Relaxed structures: P3m1 CuScS2(11-20) on P63/mmc WSe2(0001)

1 cell of CuScS2(11-20) on 4 of WSe2(0001), with [0001] along [1-100]; the film is strained by +2.3% and −4.5% in the plane and +1.1% along its normal. The learned potential PET-MAD placed the film on the substrate, for up to three pairs of terminations. DFT then relaxed up to 6 Å on each side of the interface, with the rest of the substrate held and the rest of the film rigid, and the same atoms of each slab alone.

The interface (12 Cu, 24 S, 12 Sc, 32 Se and 16 W atoms), relaxed in r2SCAN+rVV10:
96
Lattice="0 5.7146 0 -6.5986 0 0 0 0 60.48" pbc="T T F"
Se -4.942 0.946 6.802
Se -1.643 0.946 6.802
Se -6.592 3.803 6.802
Se -3.293 3.803 6.802
W -6.595 1.898 8.466
W -3.296 1.898 8.466
W -4.945 4.755 8.466
W -1.646 4.755 8.466
Se -4.945 0.945 10.126
Se -1.646 0.945 10.126
Se -6.595 3.803 10.126
Se -3.296 3.803 10.126
Se -3.299 1.905 13.442
Se 0 1.905 13.442
Se -4.949 4.762 13.442
Se -1.65 4.762 13.442
W -4.949 0.952 15.108
W -1.65 0.952 15.108
W -3.299 3.81 15.108
W 0 3.81 15.108
Se -3.299 1.905 16.775
Se 0 1.905 16.775
Se -4.949 4.762 16.775
Se -1.65 4.762 16.775
Se -4.949 0.952 19.984
Se -1.65 0.952 19.984
Se -3.299 3.81 19.984
Se 0 3.81 19.984
W -3.299 1.905 21.65
W 0 1.905 21.65
W -4.949 4.762 21.65
W -1.65 4.762 21.65
Se -4.949 0.952 23.316
Se -1.65 0.952 23.316
Se -3.299 3.81 23.316
Se 0 3.81 23.316
Se -3.293 0 26.537
Se -4.946 2.85 26.535
Se 0 5.707 26.539
Se -1.641 2.851 26.554
W -6.584 1.892 28.21
W -3.301 1.903 28.203
W -4.942 4.756 28.196
W -1.65 4.761 28.206
Se -3.302 0.008 29.867
Se -1.637 2.845 29.881
Se -4.944 2.859 29.862
Se -6.593 5.691 29.863
S -6.048 1.497 32.74
S -3.621 4.09 32.807
Sc -1.531 2.739 33.041
Cu -5.459 5.193 33.328
Sc -4.821 2.661 34.584
S -2.615 1.388 34.738
S -0.393 4.224 34.689
Cu -2.611 4.889 34.672
S -5.901 1.415 36.565
Sc -1.486 2.693 36.622
S -3.691 4.169 36.584
Cu -5.858 4.907 36.589
S -2.605 1.407 38.449
Sc -4.789 2.674 38.449
S -0.388 4.178 38.448
Cu -2.586 4.905 38.449
S -5.904 1.407 40.331
Sc -1.489 2.674 40.331
S -3.687 4.178 40.331
Cu -5.885 4.905 40.331
S -2.605 1.407 42.213
Sc -4.789 2.674 42.214
S -0.388 4.178 42.213
Cu -2.586 4.905 42.214
S -5.904 1.407 44.096
Sc -1.489 2.674 44.096
S -3.687 4.178 44.095
Cu -5.885 4.905 44.096
S -2.605 1.407 45.978
Sc -4.789 2.674 45.978
S -0.388 4.178 45.978
Cu -2.586 4.905 45.978
S -5.904 1.407 47.86
Sc -1.489 2.674 47.861
S -3.687 4.178 47.86
Cu -5.885 4.905 47.861
Sc -4.792 2.69 49.674
S -0.396 4.152 49.721
Cu -2.558 4.927 49.719
S -2.596 1.433 49.767
S -5.959 1.37 51.52
S -3.678 4.228 51.625
Cu -5.95 4.87 51.643
Sc -1.564 2.63 51.821
Cu -2.141 5.229 53.007
Sc -4.844 2.695 53.185
S -0.3 4.069 53.553
S -2.796 1.49 53.705

The strained slab of P3m1 CuScS2(11-20) alone (12 Cu, 24 S and 12 Sc atoms), relaxed in r2SCAN+rVV10:
48
Lattice="0 5.7146 0 -6.5986 0 0 0 0 34.56" pbc="T T F"
S -6.077 1.488 6.745
S -3.592 4.068 6.885
Sc -1.535 2.698 7.251
Cu -5.426 5.213 7.419
Sc -4.849 2.635 8.636
S -0.37 4.228 8.809
Cu -2.627 4.869 8.783
S -2.64 1.366 8.917
S -5.893 1.421 10.672
S -3.685 4.158 10.708
Cu -5.847 4.911 10.721
Sc -1.481 2.7 10.765
S -2.598 1.404 12.575
Sc -4.781 2.671 12.575
S -0.38 4.175 12.575
Cu -2.578 4.902 12.575
S -5.897 1.404 14.457
Sc -1.482 2.671 14.458
S -3.68 4.175 14.457
Cu -5.877 4.902 14.458
S -2.598 1.404 16.34
Sc -4.781 2.671 16.34
S -0.38 4.175 16.339
Cu -2.578 4.902 16.34
S -5.897 1.404 18.222
Sc -1.482 2.671 18.223
S -3.68 4.175 18.222
Cu -5.877 4.902 18.223
S -2.598 1.404 20.104
Sc -4.781 2.671 20.105
S -0.38 4.175 20.104
Cu -2.578 4.902 20.105
S -5.897 1.404 21.987
Sc -1.482 2.671 21.987
S -3.68 4.175 21.986
Cu -5.877 4.902 21.987
Sc -4.784 2.688 23.801
S -0.388 4.15 23.847
Cu -2.55 4.925 23.846
S -2.589 1.431 23.894
S -5.952 1.367 25.646
S -3.67 4.226 25.752
Cu -5.943 4.867 25.77
Sc -1.557 2.627 25.947
Cu -2.133 5.226 27.133
Sc -4.836 2.693 27.312
S -0.292 4.066 27.68
S -2.789 1.487 27.831
